Relaxed structures: KPbP

The amount of C in KPbP was varied, by putting it in place of one P atom in cells of 24 and 12 atoms. In each cell the atoms and the lattice relaxed.

KPbP (P63mc), relaxed in PBEsol:
{"group": "P6_3mc", "cell": {"a": 4.128, "c": 12.441}, "sites": [["K", "2b", "1/3", "2/3", 0.0019], ["P", "2b", "1/3", "2/3", 0.3376], ["Pb", "2a", 0, 0, 0.2317]]}

KPbP (P63mc), relaxed in HISS:
{"group": "P6_3mc", "cell": {"a": 4.104, "c": 12.762}, "sites": [["K", "2b", "1/3", "2/3", 0.0019], ["P", "2b", "1/3", "2/3", 0.3357], ["Pb", "2a", 0, 0, 0.2336]]}

C substituting for P in KPbP (P63mc), 12.5% C, spin-polarized, relaxed in r2SCAN:
{"group": "P3m1", "cell": {"a": 8.271, "c": 12.355}, "sites": [["C", "1a", 0, 0, 0.324], ["K", "1a", 0, 0, 0.9998], ["K", "1c", "2/3", "1/3", 0.5051], ["K", "3d", 0.1587, 0.3174, 0.4941], ["K", "3d", 0.5015, 0.003, 0.0092], ["P", "1c", "2/3", "1/3", 0.8356], ["P", "3d", 0.168, 0.336, 0.8378], ["P", "3d", 0.5002, 0.0004, 0.3367], ["Pb", "1b", "1/3", "2/3", 0.2318], ["Pb", "1b", "1/3", "2/3", 0.7277], ["Pb", "3d", 0.3062, 0.1531, 0.2396], ["Pb", "3d", 0.3306, 0.1653, 0.7311]]}

C substituting for P in KPbP (P63mc), 12.5% C, spin-polarized, relaxed in PBEsol (doubtful):
{"group": "P3m1", "cell": {"a": 8.21, "c": 12.212}, "sites": [["C", "1a", 0, 0, 0.3279], ["K", "1a", 0, 0, 0.0004], ["K", "1c", "2/3", "1/3", 0.5035], ["K", "3d", 0.1579, 0.3158, 0.4922], ["K", "3d", 0.502, 0.0041, 0.0108], ["P", "1c", "2/3", "1/3", 0.8367], ["P", "3d", 0.1681, 0.3362, 0.8389], ["P", "3d", 0.5006, 0.0011, 0.3351], ["Pb", "1b", "1/3", "2/3", 0.2313], ["Pb", "1b", "1/3", "2/3", 0.7277], ["Pb", "3d", 0.3014, 0.1507, 0.239], ["Pb", "3d", 0.3307, 0.1654, 0.7313]]}

C substituting for P in KPbP (P63mc), 12.5% C, spin-polarized, relaxed in HISS:
{"group": "P3m1", "cell": {"a": 8.155, "c": 12.576}, "sites": [["C", "1a", 0, 0, 0.319], ["K", "1a", 0, 0, 0], ["K", "1c", "2/3", "1/3", 0.5057], ["K", "3d", 0.1597, 0.3195, 0.4945], ["K", "3d", 0.501, 0.0019, 0.0082], ["P", "1c", "2/3", "1/3", 0.834], ["P", "3d", 0.1678, 0.3356, 0.8364], ["P", "3d", 0.5002, 0.0004, 0.3365], ["Pb", "1b", "1/3", "2/3", 0.2346], ["Pb", "1b", "1/3", "2/3", 0.73], ["Pb", "3d", 0.3089, 0.1545, 0.2405], ["Pb", "3d", 0.3305, 0.1653, 0.7327]]}

C substituting for P in KPbP (P63mc), 12.5% C, spin-polarized, relaxed in HSE06:
{"group": "P3m1", "cell": {"a": 8.224, "c": 12.548}, "sites": [["C", "1a", 0, 0, 0.3215], ["K", "1a", 0, 0, 0.9995], ["K", "1c", "2/3", "1/3", 0.5045], ["K", "3d", 0.1595, 0.319, 0.4934], ["K", "3d", 0.5012, 0.0024, 0.0076], ["P", "1c", "2/3", "1/3", 0.8349], ["P", "3d", 0.1678, 0.3356, 0.8376], ["P", "3d", 0.5002, 0.0005, 0.3368], ["Pb", "1b", "1/3", "2/3", 0.2337], ["Pb", "1b", "1/3", "2/3", 0.7298], ["Pb", "3d", 0.3073, 0.1536, 0.2405], ["Pb", "3d", 0.3303, 0.1652, 0.7326]]}

C substituting for P in KPbP (P63mc), 25% C, spin-polarized, relaxed in r2SCAN:
12
Lattice="4.0766 0 0 -2.0383 3.5304 0 0 0 24.7324" pbc="T T T"
K 0 2.354 0.298
Pb 0 0 3.198
C 0 2.354 4.007
K 2.038 1.177 5.914
Pb 0 0 8.822
P 2.038 1.177 10.166
K 0 2.354 12.285
Pb 0 0 15.195
P 0 2.354 16.537
K 2.038 1.177 18.658
Pb 0 0 21.565
P 2.038 1.177 22.906

C substituting for P in KPbP (P63mc), 25% C, spin-polarized, relaxed in PBEsol (doubtful):
12
Lattice="4.0267 0 0 -2.0134 3.4872 0 0 0 24.5579" pbc="T T T"
K 0 2.325 0.325
Pb 0 0 3.147
C 0 2.325 3.939
K 2.013 1.162 5.841
Pb 0 0 8.743
P 2.013 1.162 10.097
K 0 2.325 12.185
Pb 0 0 15.091
P 0 2.325 16.445
K 2.013 1.162 18.535
Pb 0 0 21.434
P 2.013 1.162 22.785
